Relaxed structures from a DFT study of SiH2F2 adsorbed on Ni/Si-terminated NiSi(010) (axes b < a < c)

They can include metastable forms and reference structures, such as a clean host or a free molecule. Learned potentials proposed many of the starting structures, and made any amorphous part.

A slab (F2H2Ni40Si41), relaxed in rev-vdW-DF2 with the first 32 atoms held:
85
Lattice="11.2008 0 0 -5.6004 10.3126 0 0 0 22.5" pbc="T T F"
Ni 1.742 0.04 6
Ni 7.342 0.04 6
Si -0.473 0.931 6
Si 5.128 0.931 6
Ni 1.058 2.618 6
Ni 6.659 2.618 6
Si 3.273 3.509 6
Si 8.873 3.509 6
Ni 1.742 5.196 6
Ni 7.343 5.196 6
Si -0.473 6.087 6
Si 5.128 6.087 6
Ni 1.058 7.774 6
Ni 6.659 7.774 6
Si -2.328 8.666 6
Si 3.273 8.666 6
Si 2.328 1.647 7.682
Si 7.928 1.647 7.682
Ni -1.058 2.538 7.682
Ni 4.542 2.538 7.682
Si 0.473 4.225 7.682
Si 6.073 4.225 7.682
Ni -1.742 5.117 7.682
Ni 3.858 5.117 7.682
Si -3.273 6.803 7.682
Si 2.328 6.803 7.682
Ni -1.058 7.695 7.682
Ni 4.542 7.695 7.682
Si 0.473 9.382 7.682
Si 6.073 9.382 7.682
Ni -1.742 10.273 7.682
Ni 3.858 10.273 7.682
Si -0.438 0.917 9.317
Ni 1.071 2.629 9.337
Si 8.843 3.538 9.327
Ni 1.748 5.203 9.343
Si 5.155 6.071 9.349
Si 3.238 8.685 9.323
Ni 1.755 0.045 9.353
Ni 7.33 0.068 9.378
Si 5.128 0.962 9.357
Ni 6.654 2.644 9.357
Si 3.276 3.504 9.355
Ni 7.343 5.21 9.358
Si -0.479 6.097 9.36
Ni 1.045 7.786 9.355
Ni 6.666 7.779 9.375
Si -2.331 8.663 9.36
Ni -1.048 2.541 10.889
Si 0.48 4.229 11.015
Ni 3.878 5.1 11.011
Si 2.347 6.786 11.022
Ni 4.529 7.716 10.952
Si 0.46 9.352 11.037
Si 6.052 9.401 11.029
Ni -1.738 10.294 11.023
Ni 3.872 10.3 10.997
Si 2.3 1.647 11.055
Si 7.929 1.697 11.067
Ni 4.527 2.54 11.088
Si 6.112 4.177 11.106
Ni -1.734 5.124 11.06
Si -3.293 6.75 11.09
Ni -1.094 7.697 11.063
Ni 7.373 0.065 12.538
Ni 1.686 0.095 12.596
Si 5.262 0.89 12.614
Ni 0.99 2.667 12.587
Si 8.987 3.439 12.64
Ni 1.744 5.235 12.579
Si 5.145 6.116 12.591
Ni 1.095 7.801 12.572
Ni 6.616 7.814 12.56
Si 3.228 8.635 12.636
Si -2.455 8.682 12.645
Si -0.468 0.929 12.682
Si 3.138 3.48 12.674
Si -0.369 6.075 12.671
Ni 6.762 2.642 12.844
Ni 7.306 5.158 12.794
H 7.628 5.527 14.327
H 6.306 2.52 14.377
Si 6.862 4.057 14.709
F 5.564 4.573 15.504
F 7.923 3.645 15.841

A slab (F2H2Ni40Si41), relaxed in rev-vdW-DF2 with the first 32 atoms held:
85
Lattice="11.2008 0 0 -5.6004 10.3126 0 0 0 22.5" pbc="T T F"
Ni 1.742 0.04 6
Ni 7.342 0.04 6
Si -0.473 0.931 6
Si 5.128 0.931 6
Ni 1.058 2.618 6
Ni 6.659 2.618 6
Si 3.273 3.509 6
Si 8.873 3.509 6
Ni 1.742 5.196 6
Ni 7.343 5.196 6
Si -0.473 6.087 6
Si 5.128 6.087 6
Ni 1.058 7.774 6
Ni 6.659 7.774 6
Si -2.328 8.666 6
Si 3.273 8.666 6
Si 2.328 1.647 7.682
Si 7.928 1.647 7.682
Ni -1.058 2.538 7.682
Ni 4.542 2.538 7.682
Si 0.473 4.225 7.682
Si 6.073 4.225 7.682
Ni -1.742 5.117 7.682
Ni 3.858 5.117 7.682
Si -3.273 6.803 7.682
Si 2.328 6.803 7.682
Ni -1.058 7.695 7.682
Ni 4.542 7.695 7.682
Si 0.473 9.382 7.682
Si 6.073 9.382 7.682
Ni -1.742 10.273 7.682
Ni 3.858 10.273 7.682
Ni 1.748 0.047 9.344
Si 5.155 0.915 9.349
Si 3.238 3.529 9.323
Si 5.163 6.074 9.317
Ni 6.672 7.785 9.337
Si 3.243 8.694 9.328
Ni 7.343 0.053 9.358
Si -0.479 0.941 9.36
Ni 1.045 2.629 9.355
Ni 6.666 2.623 9.376
Si 8.87 3.506 9.36
Ni 1.73 5.224 9.378
Ni 7.355 5.202 9.352
Si -0.472 6.118 9.356
Ni 1.054 7.801 9.357
Si -2.324 8.66 9.356
Ni 4.552 7.697 10.891
Si 2.348 1.631 11.022
Ni 4.53 2.561 10.951
Si 0.46 4.196 11.036
Si 6.053 4.246 11.028
Ni -1.738 5.137 11.022
Ni 3.873 5.144 10.998
Si 6.08 9.384 11.016
Ni -1.722 10.256 11.013
Si 7.908 1.594 11.09
Ni -1.094 2.541 11.062
Si -3.3 6.803 11.054
Si 2.328 6.852 11.066
Ni -1.073 7.696 11.088
Si 0.512 9.333 11.107
Ni 3.866 10.28 11.061
Ni 1.772 5.22 12.538
Ni 1.745 0.079 12.578
Si 5.146 0.963 12.59
Ni 1.096 2.646 12.572
Ni 6.617 2.66 12.559
Si 3.229 3.479 12.637
Si 8.748 3.527 12.645
Ni 7.287 5.251 12.596
Si -0.34 6.044 12.615
Ni 6.592 7.822 12.587
Si 3.383 8.595 12.639
Si -0.367 0.919 12.67
Si 5.133 6.085 12.683
Si -2.462 8.635 12.674
Ni 7.306 0.002 12.796
Ni 1.16 7.797 12.844
H 7.629 0.366 14.33
H 0.698 7.676 14.374
Si 1.266 9.208 14.709
F -0.03 9.725 15.508
F 2.329 8.79 15.837

A slab (F2H2Ni40Si41), relaxed in rev-vdW-DF2 with the first 32 atoms held:
85
Lattice="11.2008 0 0 -5.6004 10.3126 0 0 0 22.5" pbc="T T F"
Ni 1.742 0.04 6
Ni 7.342 0.04 6
Si -0.473 0.931 6
Si 5.128 0.931 6
Ni 1.058 2.618 6
Ni 6.659 2.618 6
Si 3.273 3.509 6
Si 8.873 3.509 6
Ni 1.742 5.196 6
Ni 7.343 5.196 6
Si -0.473 6.087 6
Si 5.128 6.087 6
Ni 1.058 7.774 6
Ni 6.659 7.774 6
Si -2.328 8.666 6
Si 3.273 8.666 6
Si 2.328 1.647 7.682
Si 7.928 1.647 7.682
Ni -1.058 2.538 7.682
Ni 4.542 2.538 7.682
Si 0.473 4.225 7.682
Si 6.073 4.225 7.682
Ni -1.742 5.117 7.682
Ni 3.858 5.117 7.682
Si -3.273 6.803 7.682
Si 2.328 6.803 7.682
Ni -1.058 7.695 7.682
Ni 4.542 7.695 7.682
Si 0.473 9.382 7.682
Si 6.073 9.382 7.682
Ni -1.742 10.273 7.682
Ni 3.858 10.273 7.682
Ni 1.733 0.047 9.335
Si 5.161 0.96 9.327
Ni 1.055 2.628 9.346
Si -0.437 6.108 9.326
Si -2.357 8.652 9.321
Ni 7.35 0.063 9.356
Si -0.474 0.927 9.357
Ni 6.663 2.635 9.359
Si 3.28 3.518 9.358
Si 8.853 3.494 9.354
Ni 1.756 5.204 9.356
Ni 7.341 5.197 9.374
Si 5.139 6.084 9.353
Ni 1.072 7.808 9.377
Ni 6.65 7.784 9.351
Si 3.273 8.697 9.353
Ni -1.749 10.276 10.894
Si 2.323 1.646 11.016
Ni -1.077 2.52 11.019
Si 0.453 4.209 11.024
Ni -1.728 5.146 10.959
Si -3.258 6.824 11.032
Si 2.34 6.778 11.035
Ni -1.072 7.718 11.004
Ni 4.541 7.712 11.009
Si 7.891 1.597 11.108
Ni 4.537 2.542 11.057
Si 6.089 4.178 11.085
Ni 3.895 5.126 11.053
Si 0.472 9.426 11.066
Si 6.102 9.381 11.05
Ni 3.876 10.277 11.09
Ni 1.034 7.801 12.544
Ni 1.81 0.083 12.589
Si 5.023 0.861 12.636
Ni 1.061 2.658 12.578
Si 8.842 3.543 12.585
Ni 1.709 5.224 12.57
Ni 7.371 5.239 12.561
Si -0.423 6.061 12.638
Si 5.239 6.111 12.65
Ni 6.705 7.832 12.598
Si 3.15 8.616 12.616
Si -0.336 0.903 12.67
Si 3.171 3.5 12.663
Si -2.34 8.652 12.692
Ni 7.244 0.061 12.839
Ni 6.685 2.586 12.792
H 6.36 2.946 14.322
H 2.122 10.271 14.368
Si 7.137 1.48 14.703
F 8.426 2.011 15.504
F 6.076 1.055 15.829

A slab (F2H2Ni40Si41), relaxed in rev-vdW-DF2 with the first 32 atoms held:
85
Lattice="11.2008 0 0 -5.6004 10.3126 0 0 0 22.5" pbc="T T F"
Ni 1.742 0.04 6
Ni 7.342 0.04 6
Si -0.473 0.931 6
Si 5.128 0.931 6
Ni 1.058 2.618 6
Ni 6.659 2.618 6
Si 3.273 3.509 6
Si 8.873 3.509 6
Ni 1.742 5.196 6
Ni 7.343 5.196 6
Si -0.473 6.087 6
Si 5.128 6.087 6
Ni 1.058 7.774 6
Ni 6.659 7.774 6
Si -2.328 8.666 6
Si 3.273 8.666 6
Si 2.328 1.647 7.682
Si 7.928 1.647 7.682
Ni -1.058 2.538 7.682
Ni 4.542 2.538 7.682
Si 0.473 4.225 7.682
Si 6.073 4.225 7.682
Ni -1.742 5.117 7.682
Ni 3.858 5.117 7.682
Si -3.273 6.803 7.682
Si 2.328 6.803 7.682
Ni -1.058 7.695 7.682
Ni 4.542 7.695 7.682
Si 0.473 9.382 7.682
Si 6.073 9.382 7.682
Ni -1.742 10.273 7.682
Ni 3.858 10.273 7.682
Si 5.163 0.952 9.326
Si 3.243 3.495 9.32
Ni 1.733 5.204 9.335
Si 5.161 6.116 9.327
Ni 1.055 7.785 9.347
Ni 1.741 0.041 9.374
Ni 7.356 0.048 9.356
Si -0.461 0.927 9.352
Ni 1.05 2.628 9.35
Ni 6.671 2.652 9.377
Si 8.873 3.541 9.353
Ni 7.35 5.22 9.356
Si -0.474 6.085 9.358
Ni 6.663 7.791 9.36
Si -2.347 8.651 9.355
Si 3.28 8.675 9.359
Ni 3.852 5.119 10.894
Si 7.941 1.624 11.035
Si 2.341 1.67 11.032
Ni -1.06 2.557 11.007
Ni 4.528 2.562 11.005
Si 0.502 4.224 11.05
Si 2.324 6.803 11.016
Ni -1.078 7.677 11.023
Si 0.452 9.367 11.025
Ni -1.729 10.303 10.961
Si 6.074 4.269 11.067
Ni -1.725 5.12 11.09
Si -3.312 6.753 11.108
Ni 4.538 7.699 11.056
Si 6.088 9.336 11.085
Ni 3.895 10.284 11.052
Ni 6.635 2.645 12.546
Ni 1.769 0.086 12.562
Ni 7.31 0.069 12.57
Si 5.178 0.907 12.64
Ni 1.104 2.677 12.598
Si 8.751 3.459 12.618
Ni 1.81 5.24 12.587
Si 5.024 6.016 12.634
Ni 1.062 7.815 12.576
Si -2.364 8.702 12.584
Si -0.365 0.957 12.652
Si 3.261 3.497 12.693
Si -0.334 6.059 12.667
Si 3.171 8.658 12.661
Ni 7.244 5.218 12.841
Ni 6.683 7.745 12.791
H 6.355 8.103 14.323
H 7.727 5.122 14.37
Si 7.139 6.642 14.704
F -2.774 7.181 15.503
F 6.079 6.213 15.831

A slab (F2H2Ni40Si41), relaxed in rev-vdW-DF2 with the first 32 atoms held:
85
Lattice="11.2008 0 0 -5.6004 10.3126 0 0 0 22.5" pbc="T T F"
Ni 1.742 0.04 6
Ni 7.342 0.04 6
Si -0.473 0.931 6
Si 5.128 0.931 6
Ni 1.058 2.618 6
Ni 6.659 2.618 6
Si 3.273 3.509 6
Si 8.873 3.509 6
Ni 1.742 5.196 6
Ni 7.343 5.196 6
Si -0.473 6.087 6
Si 5.128 6.087 6
Ni 1.058 7.774 6
Ni 6.659 7.774 6
Si -2.328 8.666 6
Si 3.273 8.666 6
Si 2.328 1.647 7.682
Si 7.928 1.647 7.682
Ni -1.058 2.538 7.682
Ni 4.542 2.538 7.682
Si 0.473 4.225 7.682
Si 6.073 4.225 7.682
Ni -1.742 5.117 7.682
Ni 3.858 5.117 7.682
Si -3.273 6.803 7.682
Si 2.328 6.803 7.682
Ni -1.058 7.695 7.682
Ni 4.542 7.695 7.682
Si 0.473 9.382 7.682
Si 6.073 9.382 7.682
Ni -1.742 10.273 7.682
Ni 3.858 10.273 7.682
Ni 1.764 0.045 9.349
Ni 7.339 0.05 9.335
Si -0.429 0.923 9.311
Si 5.135 0.952 9.34
Ni 1.061 2.633 9.339
Si 3.257 3.513 9.347
Si 8.861 3.54 9.339
Si 5.165 6.085 9.34
Si 3.25 8.676 9.321
Ni 6.655 2.647 9.365
Ni 1.721 5.21 9.393
Ni 7.354 5.214 9.356
Si -0.499 6.097 9.374
Ni 1.042 7.782 9.377
Ni 6.682 7.78 9.381
Si -2.321 8.653 9.371
Ni -1.06 2.522 10.937
Si 7.938 1.614 10.99
Si 2.319 1.653 11.043
Ni 4.518 2.548 11.037
Si 0.45 4.197 11.046
Ni 3.878 5.116 10.992
Si 2.396 6.834 11.013
Ni 4.56 7.725 10.953
Si 0.453 9.393 11.031
Si 6.081 9.406 11.031
Ni -1.734 10.301 11.008
Ni 3.895 10.285 10.972
Si 6.074 4.245 11.075
Ni -1.74 5.104 11.108
Si -3.287 6.741 11.115
Ni -1.093 7.701 11.101
Ni 6.672 2.615 12.535
Ni 1.773 5.248 12.514
Ni 1.155 7.861 12.543
Ni 1.693 0.111 12.6
Ni 7.366 0.071 12.561
Ni 1.031 2.65 12.592
Si 8.82 3.348 12.614
Si 5.151 6.109 12.62
Si -0.306 6.152 12.637
Ni 6.634 7.82 12.577
Si -2.437 8.73 12.65
Si -0.469 0.923 12.694
Si 5.21 0.893 12.668
Si 3.175 3.483 12.672
Si 3.291 8.686 12.67
Ni 7.341 5.156 12.839
H -1.192 6.219 14.081
H 6.94 4.889 14.309
Si -2.679 5.69 14.608
F -2.074 4.564 15.587
F -3.069 6.894 15.594
